Trigonal Pb3SeO6 from first principles

This crystal was derived from Ba3SeO6 (R-3; itself a constructed crystal) by replacing Ba by Pb.

Method
HSE06: hybrid DFT (VASP), gave the structure
r2SCAN: meta-GGA DFT (VASP), relaxed for itself
SevenNet-l3i5: machine-learned potential, relaxed for itself
SCAN+rVV10: meta-GGA DFT (VASP), relaxed for itself

Computing times, on virtual CPUs of a shared Intel Xeon server
Method | k-points | One run
HSE06 (VASP) | 3×3×3 | 4.8 min on 6 CPUs
r2SCAN (VASP) | 5×5×5 | 3.3 min on 1 CPU
SCAN+rVV10 (VASP) | 5×5×5 | 2.7 min on 2 CPUs
r2SCAN+rVV10 (VASP) | 5×5×5 | 3.9 min on 2 CPUs
DD-r2SCANH (VASP) | 3×3×3 | 2.5 min on 8 CPUs
HSE06+BSE (VASP) | 5×5×5 | 11 min on 16 CPUs
SevenNet-l3i5 | n/a | under 1 s on 1 CPU
One run is the wall time to compute the 10-atom cell from scratch, at fixed geometry with those k-points, plus any analysis of its bands, orbitals and charges, which differs between methods. One run of DD-r2SCANH (VASP) leaves out the run for its permittivity. Semilocal runs correct the energies, forces and stresses of HSE06 (VASP) for a coarse k-mesh, and a single run's time leaves them out. The time of a method with +BSE in its name includes its semilocal bands and screening, but not the run whose gap it borrows.

Spin-orbit coupling is left out of the properties listed below, though the crystal holds Pb. SCAN+rVV10 is the meta-GGA SCAN with nonlocal correlation for dispersion forces. SCAN+rVV10 typically makes a semiconductor's gap 0.8 eV too narrow. The HSE06 k-mesh is coarse, which can put its gap about 0.05 eV off.

Properties
Property | HSE06 | r2SCAN | SevenNet-l3i5 | SCAN+rVV10
Band gap (eV) | 2.91 | 1.80 | n/a | 1.61
Formation energy (eV/atom) | −0.861 | −1.039 | −0.910 | −1.050
Volume per atom (Å³) | 14.64 | 14.63 | 15.08 | 14.42
Bulk modulus (GPa) | n/a | n/a | 70 | n/a
Harmonic-mean electron mass (m_e) | 0.523 | 0.516 | n/a | 0.500
Harmonic-mean hole mass (m_e) | 0.91 | 0.97 | n/a | 0.96

In HSE06 the gap is indirect; the valence edge is mainly O p. Local-orbital WC in the program SIESTA disagrees on the band gap, giving 0.62 eV. PBEsol in the program VASP disagrees on the bulk modulus, giving 91 GPa. Excitons were added by the Bethe-Salpeter equation (HSE06+BSE, in VASP), on r2SCAN bands moved rigidly to the gap of HSE06. The equation's k-mesh and limited bands can put its refractive index 5% off, or 10% near the absorption edge. HSE06's gap is often 1 to 3 eV too narrow in a wide-gap crystal, and about 1 eV in a thin film, which puts the excitons too low by as much, and an index up to 15% too high. In HSE06+BSE, the mean refractive index at 589 nm is 2.68.

Stability
At 0 K, PBEsol in the program VASP finds no imaginary vibration at the zone centre.

Structure
The crystal is trigonal (R-3). Its primitive cell in extended XYZ format, in Å:
10
Lattice="3.1014 1.7906 4.394 -3.1014 1.7906 4.394 0 -3.5812 4.394" pbc="T T T"
O -0.952 -1.094 7.677
O 0.952 1.094 5.505
O 1.424 -0.277 7.677
O -1.424 0.277 5.505
O -0.472 1.372 7.677
O 0.472 -1.372 5.505
Se 0 0 6.591
Pb 0 0 0
Pb 0 0 3.532
Pb 0 0 9.65

Pb has 6 O at 2.45 to 2.67 Å; Se has 6 O at 1.81 Å.